Relaxed structures: Mn3Ni2

In Mn3Ni2, every Ni atom was replaced by Fe, Pd or Pt. Each began in the structure of Mn3Ni2, and the atoms and the lattice relaxed within its symmetry.

Mn3Fe2 (P4/mmm), spin-polarized, relaxed in r2SCAN (doubtful):
{"group": "P4/mmm", "cell": {"a": 3.092, "c": 14.005}, "sites": [["Fe", "2h", 0.5, 0.5, 0.1056], ["Fe", "2h", 0.5, 0.5, 0.2921], ["Mn", "1a", 0, 0, 0], ["Mn", "1d", 0.5, 0.5, 0.5], ["Mn", "2g", 0, 0, 0.1999], ["Mn", "2g", 0, 0, 0.3944]]}

Mn3Pd2 (P4/mmm), spin-polarized, not the ground state, relaxed in r2SCAN (doubtful):
{"group": "P4/mmm", "cell": {"a": 3.173, "c": 15.071}, "sites": [["Mn", "1a", 0, 0, 0], ["Mn", "1d", 0.5, 0.5, 0.5], ["Mn", "2g", 0, 0, 0.1994], ["Mn", "2g", 0, 0, 0.398], ["Pd", "2h", 0.5, 0.5, 0.0999], ["Pd", "2h", 0.5, 0.5, 0.3004]]}

Mn3Pt2 (P4/mmm), spin-polarized, not the ground state, relaxed in r2SCAN (doubtful):
{"group": "P4/mmm", "cell": {"a": 2.977, "c": 17.014}, "sites": [["Mn", "1a", 0, 0, 0], ["Mn", "1d", 0.5, 0.5, 0.5], ["Mn", "2g", 0, 0, 0.1997], ["Mn", "2g", 0, 0, 0.3965], ["Pt", "2h", 0.5, 0.5, 0.1005], ["Pt", "2h", 0.5, 0.5, 0.2988]]}

Mn3Pt2 (P4/mmm), held on the lattice of Mn3Ni2, spin-polarized, relaxed in PBEsol:
{"group": "P4/mmm", "cell": {"a": 2.753, "c": 15.291}, "sites": [["Mn", "1a", 0, 0, 0], ["Mn", "1d", 0.5, 0.5, 0.5], ["Mn", "2g", 0, 0, 0.2103], ["Mn", "2g", 0, 0, 0.4202], ["Pt", "2h", 0.5, 0.5, 0.1049], ["Pt", "2h", 0.5, 0.5, 0.316]]}

Mn3Pt2 (P4/mmm), held on the lattice of Mn3Ni2, spin-polarized, relaxed in r2SCAN (doubtful):
{"group": "P4/mmm", "cell": {"a": 2.926, "c": 14.579}, "sites": [["Mn", "1a", 0, 0, 0], ["Mn", "1d", 0.5, 0.5, 0.5], ["Mn", "2g", 0, 0, 0.2066], ["Mn", "2g", 0, 0, 0.4127], ["Pt", "2h", 0.5, 0.5, 0.1033], ["Pt", "2h", 0.5, 0.5, 0.3092]]}
